Relaxed surfaces of Tl4Sb4TeS7 (P1)

Miller indices refer to the conventional cell with roughly a = 12.5 Å, b = 6.0 Å, c = 6.0 Å, alpha = 89.8°, beta = 82.3°, gamma = 96.5°. A slab's termination, or an adsorbate's site, needn't be the most stable one. Unless it was free, the lattice is the bulk crystal's, which may come from another functional.

A (100) slab (7 S, 4 Sb, 1 Te and 4 Tl atoms), relaxed in r2SCAN+rVV10 with the first 8 atoms held:
16
Lattice="6.0299 0 0 -0.0133 6.1044 0 0 0 23.5609" pbc="T T F"
S 1.438 0.37 9.541
S 4.502 3.251 9.759
Tl 4.423 0.276 10.316
Tl 1.464 3.435 10.323
Tl 0.455 1.351 12.937
Tl 3.517 4.356 13.032
S 3.447 1.328 13.611
S 0.453 4.436 13.643
S 1.231 3.64 7.194
S 4.259 5.907 7.175
Sb 1.71 6.099 7.224
Sb 4.722 3.459 7.402
Sb 3.184 1.418 15.964
Sb 0.515 4.755 15.994
S 0.672 1.186 16.089
Te 3.337 4.27 16.474

A (100) slab (7 S, 4 Sb, 1 Te and 4 Tl atoms), relaxed in r2SCAN+rVV10 with the first 8 atoms held:
16
Lattice="6.0299 0 0 -0.0133 6.1044 0 0 0 24.068" pbc="T T F"
Sb 5.187 5.227 10.226
Sb 2.496 2.468 10.256
S 2.651 5.005 10.335
Te 5.456 2.046 10.624
S 1.23 3.639 13.745
Sb 1.728 0 13.754
S 4.272 5.946 13.75
Sb 4.704 3.474 13.951
Tl 2.425 5.218 7.194
Tl 5.494 2.104 7.332
S 2.472 2.15 7.915
S 5.457 5.133 7.881
S 1.445 0.361 16.079
S 4.492 3.245 16.291
Tl 4.481 0.239 16.893
Tl 1.485 3.357 16.884

A (2-10) slab (21 S, 12 Sb, 3 Te and 12 Tl atoms), relaxed in r2SCAN+rVV10 with the first 18 atoms held:
48
Lattice="6.0299 0 0 2.005 15.786 0 0 0 28.5171" pbc="T T F"
Tl 6.428 7.462 11.818
Tl 5.535 4.077 11.949
S 2.471 3.651 12.396
Sb 6.709 11.735 12.478
S 3.235 11.999 12.477
S 6.507 9.764 13.783
Te 5.443 1.476 14.027
Sb 2.482 2.027 14.124
Tl 2.46 6.098 14.302
Tl 3.469 9.441 14.281
S 6.277 13.444 14.275
Sb 3.72 13.541 14.401
S 5.452 5.559 14.707
S 2.637 3.559 16.148
S 3.43 11.959 16.154
Sb 5.174 3.783 16.252
Tl 6.415 11.297 16.568
Tl 5.522 7.912 16.699
Tl 5.422 0.334 7.229
S 4.456 15.622 7.678
Sb 6.706 8.054 7.792
S 3.223 8.332 7.823
S 6.504 6.005 8.924
Te 7.52 13.527 9.255
Sb 4.333 14.011 9.392
Tl 2.341 2.282 9.484
Tl 3.468 5.689 9.57
S 6.232 9.691 9.637
Sb 3.684 9.73 9.814
S 5.391 1.75 9.924
Sb 7.161 15.612 11.313
S 4.599 15.515 11.409
S 3.423 8.034 11.479
S 2.465 7.561 17.111
Sb 6.946 15.391 17.124
S 3.475 15.67 17.103
S 4.503 1.467 18.738
Sb 2.382 5.838 18.749
S 6.739 13.564 18.664
Sb 1.935 1.513 18.949
Tl 2.352 9.904 19.036
Te 5.535 5.367 19.086
Tl 3.752 13.196 19.086
S 5.323 9.456 19.525
S 1.715 0.05 20.778
S 2.539 7.239 20.79
Sb 5.051 7.57 20.894
Tl 6.753 15.272 21.151

A (1-10) slab (21 S, 12 Sb, 3 Te and 12 Tl atoms), relaxed in r2SCAN+rVV10 with the first 24 atoms held:
48
Lattice="6.0299 0 0 2.0183 12.8602 0 0 0 32.4596" pbc="T T F"
Tl 2.46 2.136 12.642
S 5.452 1.486 12.82
Sb 6.709 8.049 13.03
S 3.235 8.294 13.126
S 4.656 11.956 13.421
S 6.507 5.735 13.515
Sb 7.192 12.125 13.6
Tl 3.469 5.251 13.858
S 6.277 8.973 15.331
Tl 5.522 2.937 15.54
Sb 3.72 9.016 15.484
S 2.458 2.377 15.798
S 3.43 6.899 16.528
Te 7.448 12.613 16.51
Tl 6.415 6.131 16.668
Sb 2.469 0.228 16.804
Tl 2.447 3.946 18.472
S 5.439 3.295 18.65
Sb 6.695 9.858 18.86
S 3.222 10.104 18.956
S 2.624 0.905 19.251
S 6.494 7.545 19.345
Sb 5.161 1.075 19.43
Tl 3.455 7.06 19.688
Sb 6.602 6.474 7.38
S 3.12 6.678 7.499
S 6.369 4.155 7.651
Tl 3.307 3.488 8.032
Tl 5.514 1.086 9.744
S 6.128 7.246 9.721
Sb 3.58 7.144 9.879
S 2.511 0.647 10.001
S 3.355 4.918 10.728
Tl 6.35 4.267 10.79
Te 7.628 10.893 10.817
Sb 4.422 11.353 10.985
S 6.267 10.81 21.136
Sb 3.706 10.795 21.307
Tl 5.514 4.743 21.368
S 2.481 4.312 21.626
Tl 6.428 8.001 22.385
S 3.458 8.701 22.391
Sb 2.426 2.107 22.521
Te 5.583 1.53 22.644
Tl 2.493 5.84 24.265
S 5.415 5.156 24.521
S 2.603 2.662 24.927
Sb 5.117 2.914 25.135
